Relaxed crystal structures

YCrSbO6 (C2), relaxed in r2SCAN+U:
{"group": "C2", "cell": {"a": 5.157, "b": 8.768, "c": 4.871, "beta": 90.89}, "sites": [["Y", "2a", 0, 0, 0], ["Cr", "2b", 0, 0.3313, 0.5], ["Sb", "2b", 0, 0.6726, 0.5], ["O", "4c", 0.142, 0.5017, 0.7153], ["O", "4c", 0.1737, 0.192, 0.7195], ["O", "4c", 0.186, 0.825, 0.7238]]}

LaCrSbO6 (C2/c), relaxed in r2SCAN+U:
{"group": "C2/c", "cell": {"a": 5.212, "b": 8.846, "c": 10.416, "beta": 91.34}, "sites": [["La", "4a", 0, 0, 0], ["Cr", "4e", 0, 0.329, 0.25], ["Sb", "4e", 0, 0.6709, 0.25], ["O", "8f", 0.1292, 0.4995, 0.3529], ["O", "8f", 0.1824, 0.1969, 0.355], ["O", "8f", 0.1933, 0.8179, 0.3557]]}

LaCrSbO6 (P2/c), relaxed in r2SCAN+U:
{"group": "P2/c", "cell": {"a": 5.205, "b": 8.902, "c": 5.186, "beta": 91.41}, "sites": [["La", "2e", 0, 0.2289, 0.25], ["Cr", "2f", 0.5, 0.9325, 0.25], ["Sb", "2f", 0.5, 0.591, 0.25], ["O", "4g", 0.7087, 0.2433, 0.8812], ["O", "4g", 0.7078, 0.9466, 0.9416], ["O", "4g", 0.7113, 0.5663, 0.9344]]}
